Relaxed structures from a DFT study of interstitial O at the coincidence interface of B20 CoSi(001) with TiN(001)

They can include metastable forms and reference structures, such as a clean host or a free molecule. Learned potentials proposed many of the starting structures, and made any amorphous part.

A periodic cell (Co48N36OSi48Ti36), relaxed in r2SCAN with the first 34 atoms held:
169
Lattice="8.7644 0 0 0 8.7644 0 0.3739 -0.2169 22.9423" pbc="T T T"
N 5.925 0.057 19.01
N 5.936 2.935 19.006
N 8.79 2.94 19.036
N 2.962 5.871 19.044
Ti 4.413 7.338 19.049
N 2.968 0.06 19.062
N 8.785 0.053 19.064
N 2.959 2.928 19.065
Ti 4.426 4.424 19.058
Ti 1.547 7.343 19.135
Ti 1.506 1.495 19.152
Ti 1.539 4.403 19.208
Ti 7.34 4.397 19.209
N 8.827 5.878 19.2
Ti 7.326 7.345 19.234
Ti 4.462 1.491 19.299
N 5.85 5.879 19.279
Ti 7.349 1.504 19.689
Co 0.425 5.918 21.166
Co 5.097 5.923 21.295
Si 8.553 8.206 21.546
Co 5.052 1.561 21.612
Si 8.507 3.62 21.563
Si 4.158 3.701 21.565
Si 4.182 8.142 21.558
Co 0.649 1.554 21.657
Si 2.824 1.479 22.137
Si 2.768 5.881 22.097
Si 7.205 1.49 22.332
Co 1.906 3.776 22.336
Si 7.161 5.866 22.259
Co 1.953 8.06 22.337
Co 6.333 3.729 22.407
Co 6.362 8.09 22.392
Co 3.714 3.024 0.734
Si 0.218 5.262 0.716
Si 4.593 5.263 0.703
Co 3.736 7.365 0.68
Co 8.14 7.367 0.679
Si 4.611 0.85 0.777
Si 0.259 0.85 0.782
Co 8.123 3.043 0.781
Si 1.585 3.062 1.541
Si 1.601 7.428 1.526
Co 2.47 0.818 1.617
Co 6.859 0.82 1.627
Si 5.96 3.069 1.574
Co 2.46 5.212 1.587
Co 6.844 5.22 1.61
Si 5.981 7.438 1.551
Co 0.262 1.751 2.903
Co 4.638 1.751 2.899
Si 3.766 3.904 2.936
Co 0.259 6.139 2.882
Co 4.633 6.135 2.874
Si 3.771 8.269 2.933
Si 8.161 8.27 2.934
Si 8.158 3.91 2.952
Si 2.403 1.714 3.748
Si 2.401 6.099 3.736
Si 6.777 6.099 3.743
Si 6.778 1.715 3.754
Co 1.532 3.961 3.799
Co 5.902 3.961 3.801
Co 1.532 8.33 3.793
Co 5.907 8.33 3.797
Si 0.196 0.897 5.113
Si 4.578 0.902 5.133
Co 3.712 3.049 5.085
Co 8.084 3.05 5.079
Si 0.203 5.29 5.12
Si 4.58 5.29 5.132
Co 3.716 7.426 5.092
Co 8.092 7.427 5.08
Si 1.569 3.106 5.925
Si 5.94 3.104 5.944
Si 1.565 7.487 5.943
Si 5.938 7.477 5.941
Co 2.43 0.865 5.991
Co 6.805 0.861 5.979
Co 2.436 5.266 5.983
Co 6.808 5.25 5.976
Co 0.247 1.785 7.236
Co 4.617 1.803 7.287
Si 3.745 3.945 7.317
Si 8.123 3.937 7.299
Co 0.233 6.174 7.27
Co 4.627 6.163 7.318
Si 3.746 8.328 7.331
Si 8.142 8.321 7.311
Si 2.362 1.738 8.136
Si 6.754 1.716 8.105
Co 1.492 3.99 8.115
Si 2.364 6.151 8.131
Si 6.804 6.155 8.089
Co 5.888 8.385 8.149
Co 5.894 4.042 8.22
Co 1.5 8.392 8.175
Co 8.079 2.975 9.363
Co 3.632 3.045 9.468
Co 3.649 7.527 9.455
Co 8.078 7.483 9.451
Si 8.917 0.898 9.552
Si 4.458 5.322 9.61
Si 8.885 5.278 9.582
Si 4.471 0.89 9.678
Si 5.795 2.904 10.142
Si 1.447 3.096 10.179
Si 5.895 7.612 10.243
Co 2.337 5.251 10.252
Si 1.514 7.4 10.341
Co 2.222 0.868 10.496
Co 6.817 0.908 10.506
Co 7.124 4.561 10.831
O 5.685 5.928 10.774
Ti 8.905 5.874 12.241
Ti 8.835 -0.036 12.337
Ti 2.992 2.967 12.286
N 1.573 1.413 12.533
N 7.364 1.414 12.508
Ti 8.835 2.93 12.509
Ti 3.049 -0.01 12.701
Ti 5.887 2.891 12.726
N 7.404 4.406 12.7
Ti 3.01 5.847 12.672
Ti 5.909 -0.025 12.775
N 4.444 1.474 12.765
N 1.505 4.412 12.791
N 4.434 4.377 12.78
Ti 5.904 5.848 12.788
N 1.545 7.292 12.774
N 4.454 7.3 12.785
N 7.414 7.266 12.795
N 8.835 2.916 14.741
N 2.977 0.013 14.795
N 5.925 0.012 14.825
N 8.843 0.014 14.77
Ti 1.521 1.477 14.792
Ti 4.428 1.492 14.823
Ti 7.409 1.453 14.754
N 2.968 2.925 14.813
N 5.923 2.927 14.803
Ti 1.508 4.374 14.779
Ti 7.411 4.396 14.803
N 2.976 5.848 14.816
Ti 1.498 7.309 14.846
Ti 7.407 7.305 14.843
Ti 4.421 4.365 14.865
N 5.917 5.843 14.866
N 8.838 5.843 14.901
Ti 4.456 7.325 14.89
N 7.377 1.483 16.891
Ti 2.985 0.034 16.96
Ti 8.791 0.026 17.024
Ti 5.929 0.053 16.963
N 1.506 1.481 16.959
N 4.443 1.489 16.997
Ti 2.984 2.941 17.008
Ti 5.921 2.915 16.968
Ti 8.799 2.937 16.997
N 1.508 4.396 17.045
N 4.443 4.395 16.992
N 7.365 4.403 17.013
Ti 2.953 5.852 16.968
Ti 5.913 5.859 16.976
N 1.505 7.334 17.032
N 4.443 7.326 16.999
Ti 8.824 5.863 17.072
N 7.367 7.321 17.053

A periodic cell (Co48N36OSi48Ti36), relaxed in r2SCAN with the first 34 atoms held:
169
Lattice="8.7644 0 0 0 8.7644 0 0.3739 -0.2169 22.9423" pbc="T T T"
N 5.925 0.057 19.01
N 5.936 2.935 19.006
N 8.79 2.94 19.036
N 2.962 5.871 19.044
Ti 4.413 7.338 19.049
N 2.968 0.06 19.062
N 8.785 0.053 19.064
N 2.959 2.928 19.065
Ti 4.426 4.424 19.058
Ti 1.547 7.343 19.135
Ti 1.506 1.495 19.152
Ti 1.539 4.403 19.208
Ti 7.34 4.397 19.209
N 8.827 5.878 19.2
Ti 7.326 7.345 19.234
Ti 4.462 1.491 19.299
N 5.85 5.879 19.279
Ti 7.349 1.504 19.689
Co 0.425 5.918 21.166
Co 5.097 5.923 21.295
Si 8.553 8.206 21.546
Co 5.052 1.561 21.612
Si 8.507 3.62 21.563
Si 4.158 3.701 21.565
Si 4.182 8.142 21.558
Co 0.649 1.554 21.657
Si 2.824 1.479 22.137
Si 2.768 5.881 22.097
Si 7.205 1.49 22.332
Co 1.906 3.776 22.336
Si 7.161 5.866 22.259
Co 1.953 8.06 22.337
Co 6.333 3.729 22.407
Co 6.362 8.09 22.392
Co 3.713 3.021 0.733
Si 0.216 5.258 0.716
Si 4.591 5.26 0.702
Co 3.735 7.362 0.679
Co 8.138 7.365 0.678
Si 0.257 0.847 0.782
Si 4.608 0.847 0.776
Co 8.122 3.04 0.781
Si 1.582 3.056 1.541
Si 1.599 7.424 1.526
Co 2.467 0.813 1.616
Co 6.857 0.814 1.626
Si 5.958 3.064 1.573
Co 2.458 5.207 1.585
Co 6.842 5.216 1.61
Si 5.979 7.434 1.551
Co 0.257 1.742 2.904
Co 4.636 1.741 2.898
Si 3.761 3.895 2.933
Co 0.254 6.134 2.881
Co 4.63 6.129 2.872
Si 3.769 8.263 2.933
Si 8.158 8.264 2.937
Si 8.152 3.902 2.952
Si 2.397 1.701 3.748
Si 2.396 6.091 3.732
Si 6.772 6.094 3.745
Si 6.773 1.702 3.757
Co 1.525 3.95 3.796
Co 5.898 3.951 3.801
Co 1.529 8.323 3.795
Co 5.905 8.325 3.801
Si 0.188 0.882 5.124
Si 4.57 0.886 5.138
Co 3.705 3.03 5.077
Co 8.077 3.032 5.076
Si 0.195 5.283 5.114
Si 4.573 5.278 5.118
Co 3.706 7.421 5.088
Co 8.085 7.423 5.087
Si 1.56 3.078 5.916
Si 5.927 3.084 5.934
Si 1.566 7.48 5.946
Co 2.425 0.847 5.994
Co 6.796 0.844 6.003
Co 2.427 5.246 5.966
Co 6.806 5.256 5.978
Si 5.937 7.479 5.953
Co 0.224 1.768 7.247
Co 4.602 1.764 7.297
Si 3.732 3.923 7.307
Si 8.118 3.933 7.271
Co 0.237 6.175 7.257
Co 4.628 6.159 7.26
Si 8.125 8.306 7.339
Si 3.748 8.308 7.354
Si 6.756 1.737 8.124
Co 1.499 3.973 8.081
Co 5.867 3.991 8.111
Si 2.386 6.112 8.109
Si 6.751 6.123 8.144
Si 2.345 1.711 8.15
Co 1.503 8.374 8.221
Co 5.875 8.387 8.243
Co 8.039 3.087 9.37
Co 3.726 7.358 9.427
Si 8.849 0.94 9.546
Co 3.622 3.01 9.45
Si 0.178 5.26 9.504
Co 8.103 7.426 9.469
Si 4.698 1.006 9.69
Si 4.568 5.278 9.662
Si 1.411 3.128 10.172
Si 5.838 3.116 10.169
Co 2.369 5.225 10.253
Co 6.815 5.192 10.306
Si 1.473 7.336 10.28
Si 6.033 7.385 10.335
Co 2.053 0.933 10.53
Co 6.837 1.016 10.559
O 3.779 0.052 10.753
Ti 8.842 5.847 12.136
Ti 2.98 2.999 12.302
Ti 8.846 -0.031 12.365
N 7.361 1.424 12.521
N 1.562 1.44 12.561
Ti 5.926 5.878 12.63
Ti 5.896 -0.054 12.686
Ti 3.055 0.023 12.68
Ti 5.903 2.908 12.707
Ti 8.83 2.938 12.667
N 7.417 4.417 12.711
Ti 2.99 5.855 12.658
N 4.442 1.508 12.797
N 1.488 4.424 12.803
N 4.437 4.398 12.77
N 1.527 7.284 12.757
N 4.421 7.274 12.822
N 7.444 7.274 12.815
Ti 7.393 1.447 14.739
N 2.983 0.012 14.797
N 5.926 0.009 14.798
N 8.842 0.016 14.764
Ti 1.529 1.478 14.796
Ti 4.429 1.5 14.823
N 2.971 2.934 14.814
N 5.923 2.937 14.803
N 8.832 2.923 14.776
Ti 1.508 4.384 14.791
Ti 4.43 4.381 14.844
Ti 7.395 4.409 14.807
N 5.921 5.847 14.836
N 2.977 5.852 14.821
Ti 1.503 7.313 14.846
Ti 7.408 7.3 14.813
N 8.837 5.85 14.933
Ti 4.466 7.31 14.867
N 7.373 1.481 16.888
Ti 2.992 0.034 16.959
Ti 8.79 0.027 17.024
Ti 5.928 0.055 16.979
N 1.509 1.481 16.964
N 4.446 1.49 16.998
Ti 2.988 2.945 17.006
Ti 5.922 2.916 16.968
Ti 8.796 2.934 16.969
N 4.446 4.399 16.985
N 7.364 4.408 17.033
Ti 2.957 5.854 16.974
Ti 5.914 5.86 17.005
N 1.506 7.335 17.032
N 4.447 7.329 16.988
N 7.366 7.323 17.048
N 1.508 4.4 17.05
Ti 8.822 5.864 17.075

A periodic cell (Co48N36OSi48Ti36), relaxed in r2SCAN with the first 34 atoms held:
169
Lattice="8.7644 0 0 0 8.7644 0 0.3739 -0.2169 22.9423" pbc="T T T"
N 5.925 0.057 19.01
N 5.936 2.935 19.006
N 8.79 2.94 19.036
N 2.962 5.871 19.044
Ti 4.413 7.338 19.049
N 2.968 0.06 19.062
N 8.785 0.053 19.064
N 2.959 2.928 19.065
Ti 4.426 4.424 19.058
Ti 1.547 7.343 19.135
Ti 1.506 1.495 19.152
Ti 1.539 4.403 19.208
Ti 7.34 4.397 19.209
N 8.827 5.878 19.2
Ti 7.326 7.345 19.234
Ti 4.462 1.491 19.299
N 5.85 5.879 19.279
Ti 7.349 1.504 19.689
Co 0.425 5.918 21.166
Co 5.097 5.923 21.295
Si 8.553 8.206 21.546
Co 5.052 1.561 21.612
Si 8.507 3.62 21.563
Si 4.158 3.701 21.565
Si 4.182 8.142 21.558
Co 0.649 1.554 21.657
Si 2.824 1.479 22.137
Si 2.768 5.881 22.097
Si 7.205 1.49 22.332
Co 1.906 3.776 22.336
Si 7.161 5.866 22.259
Co 1.953 8.06 22.337
Co 6.333 3.729 22.407
Co 6.362 8.09 22.392
Co 3.721 3.014 0.726
Si 0.222 5.253 0.708
Si 4.598 5.254 0.695
Co 3.744 7.354 0.669
Co 8.146 7.358 0.669
Si 0.265 0.84 0.774
Si 4.617 0.84 0.768
Co 8.13 3.033 0.773
Si 1.592 3.045 1.529
Si 1.609 7.41 1.516
Si 5.99 7.421 1.541
Co 2.479 0.799 1.602
Co 6.87 0.801 1.614
Si 5.969 3.052 1.563
Co 2.468 5.194 1.573
Co 6.854 5.203 1.599
Co 0.275 1.724 2.888
Co 4.655 1.723 2.882
Si 3.778 3.878 2.918
Si 8.169 3.886 2.937
Co 0.27 6.114 2.868
Co 4.647 6.109 2.857
Si 3.784 8.244 2.914
Si 8.174 8.244 2.919
Si 2.416 1.679 3.727
Si 6.795 1.679 3.739
Si 2.412 6.065 3.717
Si 6.788 6.067 3.73
Co 1.544 3.926 3.777
Co 5.918 3.927 3.782
Co 1.546 8.295 3.774
Co 5.926 8.297 3.777
Si 0.214 0.853 5.094
Si 4.6 0.859 5.103
Co 3.73 3.005 5.051
Co 8.104 3.006 5.052
Si 4.595 5.248 5.098
Si 0.217 5.25 5.099
Co 3.731 7.388 5.056
Co 8.107 7.387 5.059
Co 2.456 0.811 5.948
Si 1.587 3.049 5.893
Si 5.962 3.055 5.911
Co 2.456 5.207 5.945
Si 1.59 7.434 5.924
Si 5.962 7.441 5.924
Co 6.831 0.812 5.965
Co 6.828 5.212 5.958
Co 0.262 1.728 7.21
Co 4.655 1.737 7.235
Co 0.259 6.11 7.235
Co 4.648 6.116 7.237
Si 3.766 3.893 7.285
Si 8.15 3.886 7.258
Si 3.784 8.274 7.296
Si 8.16 8.261 7.288
Si 2.408 1.671 8.069
Si 6.782 1.668 8.113
Co 1.535 3.913 8.07
Co 5.901 3.951 8.112
Si 6.761 6.048 8.123
Si 2.393 6.074 8.101
Co 1.535 8.29 8.148
Co 5.914 8.344 8.161
Co 8.089 3.006 9.343
Co 3.695 2.983 9.39
Co 3.804 7.386 9.383
Co 7.991 7.392 9.376
Si 0.214 0.92 9.502
Si 0.198 5.162 9.492
Si 4.619 0.844 9.682
Si 4.603 5.238 9.652
Si 5.857 2.996 10.125
Co 2.427 0.807 10.235
Si 1.506 2.991 10.161
Co 2.397 5.2 10.228
Si 1.786 7.396 10.32
Si 5.943 7.393 10.312
Co 6.836 5.08 10.405
Co 6.862 0.945 10.508
O 0.223 7.422 10.978
Ti 2.967 2.945 12.255
Ti 8.868 5.874 12.26
Ti 8.833 -0.008 12.475
N 7.362 1.44 12.537
N 7.393 4.452 12.598
Ti 2.999 0.038 12.689
Ti 5.886 -0.029 12.68
Ti 5.91 2.936 12.691
Ti 8.843 2.956 12.676
Ti 2.995 5.86 12.658
Ti 5.911 5.908 12.655
N 1.504 1.489 12.772
N 4.432 1.5 12.76
N 1.488 4.429 12.804
N 4.426 4.4 12.774
N 4.401 7.321 12.77
N 1.565 7.305 12.902
N 7.403 7.301 12.889
N 2.978 0.036 14.817
N 5.909 0.031 14.806
N 8.826 0.035 14.791
Ti 1.519 1.501 14.806
Ti 4.426 1.512 14.811
Ti 7.373 1.473 14.76
N 2.968 2.948 14.843
N 8.815 2.948 14.792
N 5.91 2.95 14.793
Ti 1.507 4.402 14.807
Ti 4.424 4.389 14.839
Ti 7.378 4.429 14.82
N 2.978 5.861 14.832
N 5.906 5.861 14.836
N 8.826 5.862 14.916
Ti 1.515 7.323 14.885
Ti 4.455 7.331 14.859
Ti 7.383 7.317 14.858
N 7.366 1.49 16.899
Ti 2.986 0.043 16.978
Ti 8.787 0.036 17.036
Ti 5.921 0.064 16.983
N 1.503 1.489 17.001
N 4.442 1.496 16.997
Ti 2.984 2.95 17.018
Ti 5.915 2.923 16.967
Ti 8.793 2.942 16.983
N 4.441 4.404 16.985
N 7.359 4.414 17.02
Ti 2.956 5.859 16.979
Ti 5.904 5.869 16.998
N 4.441 7.336 16.99
N 1.504 4.406 17.054
Ti 8.818 5.87 17.08
N 1.502 7.341 17.052
N 7.359 7.329 17.06

A periodic cell (Co48N36OSi48Ti36), relaxed in r2SCAN with the first 34 atoms held:
169
Lattice="8.7644 0 0 0 8.7644 0 0.3739 -0.2169 22.9423" pbc="T T T"
N 5.925 0.057 19.01
N 5.936 2.935 19.006
N 8.79 2.94 19.036
N 2.962 5.871 19.044
Ti 4.413 7.338 19.049
N 2.968 0.06 19.062
N 8.785 0.053 19.064
N 2.959 2.928 19.065
Ti 4.426 4.424 19.058
Ti 1.547 7.343 19.135
Ti 1.506 1.495 19.152
Ti 1.539 4.403 19.208
Ti 7.34 4.397 19.209
N 8.827 5.878 19.2
Ti 7.326 7.345 19.234
Ti 4.462 1.491 19.299
N 5.85 5.879 19.279
Ti 7.349 1.504 19.689
Co 0.425 5.918 21.166
Co 5.097 5.923 21.295
Si 8.553 8.206 21.546
Co 5.052 1.561 21.612
Si 8.507 3.62 21.563
Si 4.158 3.701 21.565
Si 4.182 8.142 21.558
Co 0.649 1.554 21.657
Si 2.824 1.479 22.137
Si 2.768 5.881 22.097
Si 7.205 1.49 22.332
Co 1.906 3.776 22.336
Si 7.161 5.866 22.259
Co 1.953 8.06 22.337
Co 6.333 3.729 22.407
Co 6.362 8.09 22.392
Co 3.724 3.008 0.723
Si 0.224 5.249 0.704
Si 4.599 5.249 0.692
Co 3.746 7.349 0.665
Co 8.149 7.354 0.664
Si 0.267 0.836 0.771
Si 4.619 0.835 0.766
Co 8.133 3.029 0.77
Si 1.594 3.036 1.525
Si 1.612 7.403 1.511
Si 5.993 7.413 1.535
Co 2.482 0.793 1.597
Co 6.873 0.795 1.609
Si 5.971 3.043 1.56
Co 2.471 5.185 1.568
Co 6.857 5.194 1.594
Co 0.28 1.713 2.884
Co 4.66 1.711 2.879
Si 3.781 3.864 2.915
Si 8.173 3.873 2.933
Co 0.276 6.102 2.86
Co 4.651 6.095 2.851
Si 3.787 8.234 2.904
Si 8.178 8.235 2.911
Si 2.42 1.666 3.723
Si 6.801 1.665 3.737
Si 2.414 6.047 3.708
Si 6.795 6.052 3.718
Co 1.55 3.908 3.772
Co 5.924 3.907 3.776
Co 1.549 8.285 3.763
Co 5.93 8.286 3.763
Co 3.738 2.983 5.048
Co 8.118 2.985 5.046
Co 3.728 7.365 5.034
Co 8.115 7.374 5.043
Si 0.217 0.837 5.1
Si 4.61 0.841 5.102
Si 0.229 5.233 5.083
Si 4.598 5.222 5.086
Co 2.456 0.797 5.939
Si 1.592 3.025 5.894
Si 5.98 3.029 5.91
Co 2.461 5.178 5.943
Co 6.847 5.188 5.93
Si 1.59 7.42 5.901
Si 5.969 7.411 5.882
Co 6.84 0.796 5.965
Co 0.269 1.704 7.231
Co 4.68 1.707 7.24
Si 8.167 3.863 7.245
Co 0.27 6.108 7.212
Co 4.655 6.09 7.207
Si 3.782 3.855 7.286
Si 3.758 8.234 7.258
Si 8.154 8.25 7.318
Si 2.409 1.647 8.074
Co 1.544 3.895 8.076
Co 5.926 3.942 8.078
Si 2.391 6.039 8.082
Si 6.827 6.062 8.056
Co 1.518 8.278 8.128
Co 5.898 8.27 8.063
Si 6.801 1.626 8.184
Co 8.157 3.045 9.347
Co 3.714 7.335 9.34
Co 3.766 2.911 9.409
Si 0.243 5.218 9.504
Co 8.16 7.362 9.462
Si 4.561 0.747 9.596
Si 0.239 0.849 9.617
Si 4.578 5.194 9.595
Si 5.931 3.106 10.146
Si 5.929 7.256 10.096
Co 2.421 0.742 10.241
Si 1.547 2.95 10.153
Co 2.424 5.152 10.247
Co 6.834 5.214 10.267
Si 1.622 7.365 10.342
O 5.691 0.076 10.847
Co 7.188 1.361 10.831
Ti 8.821 5.888 12.115
Ti 2.96 2.943 12.258
Ti 8.868 0.008 12.418
Ti 2.992 5.86 12.584
Ti 3.003 0.056 12.666
N 7.373 1.486 12.71
Ti 8.825 2.977 12.653
N 7.405 4.459 12.716
N 1.516 7.308 12.712
Ti 5.884 0.027 12.807
N 1.504 1.519 12.801
N 4.429 1.52 12.77
Ti 5.866 2.98 12.755
N 4.425 4.416 12.763
N 1.476 4.451 12.798
Ti 5.931 5.884 12.762
N 4.441 7.328 12.773
N 7.405 7.338 12.783
N 2.967 0.034 14.798
N 8.834 0.036 14.799
Ti 1.52 1.508 14.8
Ti 4.415 1.516 14.843
Ti 7.392 1.481 14.77
N 5.91 2.963 14.819
N 8.822 2.961 14.805
Ti 1.513 4.425 14.783
Ti 7.389 4.44 14.842
N 2.967 5.878 14.805
N 5.906 5.874 14.842
Ti 1.495 7.329 14.846
N 5.904 0.037 14.852
N 2.961 2.96 14.851
Ti 4.407 4.403 14.857
N 8.83 5.876 14.935
Ti 4.431 7.324 14.88
Ti 7.4 7.33 14.853
N 7.369 1.497 16.911
Ti 2.981 0.047 16.971
Ti 8.787 0.041 17.036
Ti 5.916 0.062 16.977
N 1.503 1.494 17.005
N 4.436 1.5 17.013
Ti 5.915 2.924 16.97
Ti 8.795 2.948 17.012
Ti 2.979 2.954 17.019
N 4.438 4.41 16.992
N 7.36 4.42 17.044
Ti 2.95 5.866 16.977
Ti 5.907 5.877 16.961
N 1.501 7.345 17.033
N 4.436 7.339 16.994
N 1.502 4.41 17.053
Ti 8.817 5.875 17.075
N 7.361 7.332 17.058

A periodic cell (Co48N36OSi48Ti36), relaxed in r2SCAN with the first 34 atoms held:
169
Lattice="8.7644 0 0 0 8.7644 0 0.3739 -0.2169 22.9423" pbc="T T T"
N 5.925 0.057 19.01
N 5.936 2.935 19.006
N 8.79 2.94 19.036
N 2.962 5.871 19.044
Ti 4.413 7.338 19.049
N 2.968 0.06 19.062
N 8.785 0.053 19.064
N 2.959 2.928 19.065
Ti 4.426 4.424 19.058
Ti 1.547 7.343 19.135
Ti 1.506 1.495 19.152
Ti 1.539 4.403 19.208
Ti 7.34 4.397 19.209
N 8.827 5.878 19.2
Ti 7.326 7.345 19.234
Ti 4.462 1.491 19.299
N 5.85 5.879 19.279
Ti 7.349 1.504 19.689
Co 0.425 5.918 21.166
Co 5.097 5.923 21.295
Si 8.553 8.206 21.546
Co 5.052 1.561 21.612
Si 8.507 3.62 21.563
Si 4.158 3.701 21.565
Si 4.182 8.142 21.558
Co 0.649 1.554 21.657
Si 2.824 1.479 22.137
Si 2.768 5.881 22.097
Si 7.205 1.49 22.332
Co 1.906 3.776 22.336
Si 7.161 5.866 22.259
Co 1.953 8.06 22.337
Co 6.333 3.729 22.407
Co 6.362 8.09 22.392
Co 3.749 2.999 0.724
Si 0.244 5.242 0.711
Si 4.619 5.242 0.698
Co 3.77 7.339 0.662
Co 8.17 7.342 0.661
Si 0.289 0.83 0.771
Si 4.642 0.829 0.767
Co 8.156 3.02 0.77
Si 1.623 3.024 1.523
Si 1.64 7.388 1.508
Si 6.023 7.401 1.536
Co 2.513 0.776 1.599
Co 6.905 0.779 1.611
Si 6.002 3.033 1.559
Co 2.501 5.17 1.573
Co 6.886 5.181 1.599
Co 0.326 1.692 2.887
Co 4.711 1.692 2.883
Si 3.83 3.849 2.916
Si 8.22 3.855 2.935
Co 0.323 6.081 2.868
Co 4.701 6.077 2.86
Si 3.836 8.215 2.908
Si 8.223 8.213 2.91
Si 2.474 1.645 3.719
Si 6.857 1.641 3.739
Si 2.472 6.024 3.714
Si 6.847 6.027 3.729
Co 1.602 3.883 3.773
Co 5.982 3.885 3.781
Co 1.603 8.252 3.759
Co 5.989 8.257 3.77
Co 3.81 2.959 5.045
Co 3.816 7.338 5.045
Co 8.183 7.332 5.045
Si 0.287 0.802 5.095
Si 4.684 0.812 5.093
Co 8.186 2.955 5.052
Si 0.29 5.196 5.098
Si 4.677 5.202 5.098
Co 2.54 0.748 5.907
Si 1.663 2.989 5.89
Si 6.055 3.005 5.906
Co 2.534 5.142 5.936
Si 1.666 7.363 5.884
Si 6.055 7.385 5.917
Co 6.92 0.747 5.971
Co 6.923 5.151 5.968
Co 0.355 1.649 7.227
Co 4.785 1.671 7.22
Co 0.344 6.041 7.238
Co 4.783 6.059 7.238
Si 3.88 3.841 7.266
Si 8.257 3.813 7.281
Si 3.892 8.216 7.286
Si 8.243 8.175 7.304
Si 2.527 1.578 7.989
Co 1.617 8.191 8.049
Si 6.909 1.608 8.121
Co 1.636 3.829 8.097
Co 6.031 3.889 8.116
Si 2.505 6.009 8.062
Si 6.912 6.002 8.154
Co 6.05 8.257 8.188
Co 3.851 2.858 9.303
Co 3.899 7.306 9.346
Co 8.257 2.908 9.41
Si 0.351 5.125 9.542
Co 8.246 7.274 9.507
Si 0.3 0.666 9.578
Si 4.796 5.241 9.598
Si 4.762 0.739 9.693
Co 2.568 0.542 10.089
Si 1.6 2.617 10.051
Si 6.009 2.918 10.115
Co 2.602 5.213 10.182
Si 1.715 7.258 10.256
Si 6.123 7.343 10.349
Co 6.98 5.015 10.444
Co 6.961 0.86 10.505
O 2.775 3.44 10.92
Ti 8.803 5.907 12.181
Ti 2.922 0.12 12.333
N 7.321 1.474 12.566
N 7.339 4.482 12.599
Ti 5.814 0.01 12.676
Ti 8.777 0.033 12.686
Ti 5.891 2.979 12.703
Ti 8.765 3.01 12.745
Ti 2.933 5.922 12.688
Ti 5.864 5.927 12.65
N 1.473 7.359 12.703
N 1.472 1.542 12.787
N 4.385 1.521 12.751
Ti 2.97 2.983 12.806
N 1.408 4.485 12.836
N 4.409 4.453 12.817
N 7.392 7.313 12.839
N 4.33 7.37 12.773
N 5.881 0.043 14.798
N 2.934 0.05 14.849
N 8.785 0.053 14.794
Ti 4.397 1.491 14.841
Ti 7.328 1.502 14.771
N 5.87 2.97 14.81
N 8.785 2.966 14.815
N 2.939 5.892 14.829
N 5.872 5.899 14.838
Ti 7.35 7.328 14.827
Ti 4.392 7.371 14.849
Ti 1.498 1.492 14.851
N 2.94 2.982 14.857
Ti 4.42 4.441 14.881
Ti 1.444 4.459 14.855
Ti 7.34 4.455 14.851
N 8.789 5.901 14.938
Ti 1.482 7.36 14.863
N 7.347 1.5 16.916
Ti 2.973 0.047 17.005
Ti 8.77 0.05 17.01
Ti 5.895 0.076 16.984
N 1.487 1.498 17.013
N 4.429 1.503 17.009
Ti 5.91 2.931 16.974
Ti 2.968 2.955 16.977
Ti 8.77 2.957 16.985
N 4.428 4.423 17.001
N 7.341 4.428 17.032
Ti 2.938 5.889 16.972
Ti 5.891 5.886 17.004
N 1.487 7.352 17.041
N 4.426 7.351 16.986
N 1.487 4.423 17.064
Ti 8.8 5.88 17.087
N 7.343 7.341 17.053
